Relaxed crystal structures

Au2HgP2 (Cmcm), relaxed in r2SCAN:
{"group": "Cmcm", "cell": {"a": 3.274, "b": 11.375, "c": 11.288}, "sites": [["Au", "4a", 0, 0, 0], ["Au", "4c", 0, 0.2249, 0.25], ["Hg", "4c", 0, 0.4814, 0.25], ["P", "8f", 0, 0.2022, 0.0432]]}

CsAu3P6 (P2/m), relaxed in r2SCAN:
{"group": "P2/m", "cell": {"a": 5.667, "b": 8.015, "c": 5.718, "beta": 107.86}, "sites": [["Cs", "1h", 0.5, 0.5, 0.5], ["Au", "1g", 0.5, 0, 0.5], ["Au", "2k", 0, 0.1964, 0.5], ["P", "2m", 0.3431, 0, 0.0741], ["P", "4o", 0.84, 0.2359, 0.0703]]}

RbAu3P6 (P2/m), relaxed in r2SCAN:
{"group": "P2/m", "cell": {"a": 5.634, "b": 7.747, "c": 5.707, "beta": 108.08}, "sites": [["Rb", "1h", 0.5, 0.5, 0.5], ["Au", "1g", 0.5, 0, 0.5], ["Au", "2k", 0, 0.2067, 0.5], ["P", "2m", 0.3421, 0, 0.0732], ["P", "4o", 0.838, 0.2457, 0.0686]]}

CsAu5Si2P8 (Pm), relaxed in r2SCAN:
{"group": "Pm", "cell": {"a": 5.867, "b": 11.343, "c": 5.864, "beta": 107.73}, "sites": [["Cs", "1b", 0, 0.5, 0.5], ["Au", "1a", 0.4883, 0, 0.5029], ["Au", "2c", -0.0003, 0.1465, 0.5042], ["Au", "2c", 0.4994, 0.2858, 0.4976], ["Si", "2c", 0.8462, 0.164, 0.0899], ["P", "1a", 0.3528, 0, 0.0881], ["P", "1a", 0.6399, 0, 0.9185], ["P", "2c", 0.1469, 0.1566, 0.9234], ["P", "2c", 0.3494, 0.3147, 0.0761], ["P", "2c", 0.6458, 0.3239, 0.9175]]}
